Relaxed structures: Ia-3 Tm2O3(110) on R3m InSe(0001)

2 cells of Tm2O3(110) on 11 of InSe(0001), with [001] along [41-50]; the film is strained by +4.0% and −2.5% in the plane and −0.8% along its normal. The learned potential PET-MAD placed the film on the substrate, for up to three pairs of terminations. DFT then relaxed up to 6 Å on each side of the interface, with the rest of the substrate held and the rest of the film rigid, and the same atoms of each slab alone.

The strained slab of Ia-3 Tm2O3(110) alone (120 O and 80 Tm atoms), relaxed in r2SCAN+rVV10:
200
Lattice="-2.011 10.4495 0 -14.077 -3.4832 0 0 0 30.24" pbc="T T F"
O -7.851 -0.695 6.718
O -1.818 6.271 6.718
O -4.559 0.238 6.784
O -12.603 3.722 6.784
O -11.21 -2.131 6.944
O -8.622 2.319 6.936
Tm -10.746 2.68 6.916
O -5.177 4.835 6.944
O -2.588 9.285 6.936
Tm -4.713 9.646 6.916
Tm -13.978 1.965 7.123
Tm -6.9 3.636 7.137
Tm -14.944 7.119 7.137
Tm -7.945 8.931 7.123
Tm -3.083 4.662 7.311
Tm -11.127 8.145 7.311
O -11.909 1.036 7.358
O -1.112 3.643 7.375
O -9.156 7.126 7.375
O -5.875 8.002 7.358
Tm -8.024 0.698 8.384
Tm -1.991 7.664 8.384
O -13.466 -1.985 8.613
O -7.433 4.982 8.613
Tm -11.667 -0.645 8.693
O -2.494 0.325 8.668
O -6.407 2.344 8.682
O -10.539 3.808 8.668
O -14.451 5.827 8.682
Tm -5.634 6.322 8.693
Tm -4.592 1.136 8.781
Tm -12.636 4.619 8.781
O -3.477 3.068 8.92
O -11.521 6.551 8.92
O -9.491 -0.933 8.951
O -6.216 -0.494 8.97
Tm -1.392 2.304 9.031
O -14.261 2.989 8.97
Tm -9.436 5.787 9.031
O -3.458 6.033 8.951
O -11.846 0.989 10.28
O -5.813 7.955 10.28
O -8.54 1.685 10.373
Tm -7.15 3.554 10.418
Tm -15.194 7.037 10.418
O -2.507 8.652 10.373
O -1.256 3.941 10.52
O -9.3 7.424 10.52
Tm -10.443 2.747 10.639
Tm -3.414 4.511 10.629
Tm -11.459 7.994 10.628
Tm -4.41 9.713 10.639
O -11.595 -1.877 10.712
O -5.562 5.089 10.712
O -4.301 0.344 10.845
O -12.345 3.827 10.845
O -0.98 1.034 10.942
Tm -13.749 1.974 10.855
O -9.024 4.517 10.942
Tm -7.716 8.941 10.855
Tm -11.463 -0.196 12.196
O -3.347 2.969 12.242
O -11.391 6.452 12.242
Tm -5.43 6.771 12.196
O -6.637 2.588 12.291
O -14.681 6.072 12.291
O -9.334 -1.028 12.361
Tm -1.15 2.665 12.415
O -3.301 5.938 12.361
Tm -9.194 6.148 12.415
O -6.46 -0.285 12.532
Tm -8.242 0.933 12.462
O -14.504 3.198 12.532
Tm -2.209 7.899 12.462
O -13.467 0.519 12.589
O -10.38 1.718 12.623
O -7.434 7.486 12.589
O -4.347 8.684 12.623
Tm -4.843 1.383 12.684
Tm -12.887 4.866 12.684
O -0.893 1.083 13.927
O -8.937 4.566 13.927
O -11.716 -1.49 13.981
Tm -3.653 4.426 13.988
O -5.683 5.476 13.981
Tm -11.697 7.909 13.988
O -4.25 -0.089 14.21
O -12.294 3.394 14.21
Tm -13.977 1.888 14.255
Tm -6.941 3.63 14.255
O -1.588 3.866 14.301
Tm -14.985 7.113 14.255
O -9.632 7.349 14.301
Tm -7.944 8.854 14.255
O -8.197 1.783 14.528
Tm -10.227 2.834 14.521
O -2.164 8.75 14.528
Tm -4.194 9.8 14.521
O -4.946 2.694 14.581
O -12.99 6.177 14.581
Tm -0.994 2.393 15.824
Tm -9.038 5.876 15.824
O -9.532 -1.424 15.886
O -6.445 -0.226 15.92
O -14.489 3.257 15.92
O -3.499 5.542 15.886
Tm -11.671 -0.641 16.048
O -13.451 0.576 15.977
Tm -5.638 6.326 16.048
O -7.418 7.543 15.977
Tm -4.685 1.113 16.093
O -10.579 1.322 16.15
Tm -12.729 4.596 16.093
O -4.546 8.288 16.15
O -13.276 -2.296 16.219
O -7.243 4.67 16.219
Tm -8.449 0.49 16.313
O -2.491 0.81 16.268
O -10.535 4.293 16.268
Tm -2.416 7.456 16.313
O -4.828 2.754 17.566
O -12.872 6.237 17.566
Tm -14.169 1.8 17.657
O -1.512 3.431 17.678
O -9.556 6.914 17.678
Tm -8.136 8.766 17.657
O -8.307 2.181 17.762
O -2.274 9.147 17.762
Tm -10.46 2.761 17.89
Tm -3.418 4.5 17.889
Tm -11.462 7.983 17.889
Tm -4.427 9.727 17.89
O -4.57 -0.144 18.018
O -12.614 3.34 18.018
O -11.358 -1.395 18.103
Tm -6.746 3.718 18.122
O -5.325 5.571 18.103
Tm -14.79 7.202 18.122
O -8.044 -0.718 18.212
O -2.011 6.248 18.212
Tm -4.434 1.558 19.538
Tm -12.479 5.041 19.538
O -13.669 0.852 19.636
O -10.39 1.221 19.567
O -7.636 7.818 19.636
O -4.357 8.187 19.567
O -2.307 0.71 19.677
O -10.351 4.193 19.677
Tm -8.185 0.901 19.768
Tm -1.208 2.679 19.792
Tm -9.252 6.162 19.792
Tm -2.152 7.868 19.768
O -13.485 -2.045 19.901
O -7.452 4.921 19.901
Tm -11.884 -0.396 20.012
O -6.446 2.278 19.954
O -3.335 3.503 19.996
O -14.49 5.761 19.954
Tm -5.851 6.57 20.012
O -11.379 6.986 19.996
O -4.649 0.25 21.348
O -12.693 3.733 21.348
O -7.909 -0.681 21.36
Tm -10.656 2.686 21.363
O -1.876 6.285 21.36
Tm -4.623 9.652 21.363
O -11.307 -1.828 21.669
Tm -13.958 1.86 21.69
O -8.623 2.05 21.699
O -5.274 5.139 21.669
Tm -7.925 8.827 21.69
O -2.59 9.017 21.699
Tm -6.968 3.585 21.801
Tm -15.011 7.069 21.801
O -1.151 3.442 21.945
O -9.195 6.925 21.945
O -11.945 0.933 22.019
O -5.912 7.899 22.019
Tm -3.203 4.521 22.072
Tm -11.247 8.004 22.072
Tm -7.931 0.545 23.233
Tm -1.898 7.512 23.233
O -2.449 0.318 23.27
O -6.415 2.171 23.319
O -10.493 3.801 23.27
O -14.459 5.655 23.319
Tm -11.674 -0.635 23.436
Tm -4.63 1.04 23.409
Tm -12.674 4.523 23.409
Tm -5.641 6.331 23.436
O -13.424 -1.879 23.546
O -7.391 5.088 23.546
O -6.104 -0.632 23.649
Tm -1.442 2.113 23.648
O -14.148 2.851 23.649
O -3.434 2.955 23.577
Tm -9.486 5.596 23.648
O -11.478 6.438 23.577
O -9.593 -0.789 23.73
O -3.56 6.177 23.73
